Relaxed crystal structures

PClF4 (Cmcm), relaxed in r2SCAN+rVV10:
{"group": "Cmcm", "cell": {"a": 6.07, "b": 10.502, "c": 5.969}, "sites": [["P", "4c", 0, 0.3382, 0.25], ["Cl", "4c", 0, 0.149, 0.25], ["F", "8g", 0.2185, 0.4141, 0.25], ["F", "8f", 0, 0.3408, 0.5174]]}

WP6F18 (R-3), relaxed in r2SCAN+rVV10:
{"group": "R-3", "cell": {"a": 12.669, "c": 7.704}, "sites": [["W", "3a", 0, 0, 0], ["P", "18f", -0.1731, -0.0794, 0.1785], ["F", "18f", -0.1679, -0.1287, 0.3621], ["F", "18f", -0.2252, 0.0039, 0.2354], ["F", "18f", -0.2954, -0.191, 0.1174]]}

PHF4 (Cmcm), relaxed in r2SCAN+rVV10:
{"group": "Cmcm", "cell": {"a": 5.279, "b": 8.885, "c": 6.036}, "sites": [["P", "4c", 0, 0.329, 0.25], ["H", "4c", 0, 0.173, 0.25], ["F", "8g", 0.246, 0.4228, 0.25], ["F", "8f", 0, 0.3277, 0.5175]]}

PHF4 (Pnma), relaxed in r2SCAN+rVV10:
{"group": "Pnma", "cell": {"a": 9.071, "b": 6.043, "c": 5.155}, "sites": [["P", "4c", 0.1623, 0.25, 0.0139], ["H", "4c", 0.0796, 0.25, 0.2399], ["F", "4c", 0.0913, 0.25, 0.7416], ["F", "4c", 0.3324, 0.25, 0.0181], ["F", "8d", 0.1619, 0.5172, 0.0142]]}

(PH2F2)(BF4) (P1), relaxed in r2SCAN+rVV10:
{"group": "P1", "cell": {"a": 4.873, "b": 5.389, "c": 5.355, "alpha": 70.52, "beta": 78.11, "gamma": 56.63}, "sites": [["P", "1a", 0.47, 0.314, 0.49], ["H", "1a", 0.3803, 0.2702, 0.2861], ["H", "1a", 0.6726, 0.0544, 0.68], ["F", "1a", 0.1714, 0.5436, 0.6196], ["F", "1a", 0.6594, 0.4773, 0.3651], ["B", "1a", 0.0598, 0.0595, -0.0487], ["F", "1a", 0.0388, -0.1992, 0.0899], ["F", "1a", 0.2122, 0.0239, -0.3043], ["F", "1a", 0.2473, 0.0927, 0.0855], ["F", "1a", -0.2567, 0.3208, -0.0897]]}

PHF4 (Cmcm), relaxed in r2SCAN+rVV10:
{"group": "Cmcm", "cell": {"a": 7.362, "b": 6.105, "c": 6.349}, "sites": [["P", "4c", 0, 0.2397, 0.25], ["H", "4c", 0, 0.4661, 0.25], ["F", "8f", 0, 0.241, 0.504], ["F", "8g", 0.1777, 0.1044, 0.25]]}

PHF4 (Pbcm), relaxed in r2SCAN+rVV10:
{"group": "Pbcm", "cell": {"a": 5.179, "b": 9.083, "c": 6.029}, "sites": [["P", "4d", 0.7598, 0.913, 0.25], ["H", "4d", 0.9881, 0.8334, 0.25], ["F", "4d", 0.4914, 0.8394, 0.25], ["F", "4d", 0.7544, 0.0828, 0.25], ["F", "8e", 0.7615, 0.9123, 0.5179]]}
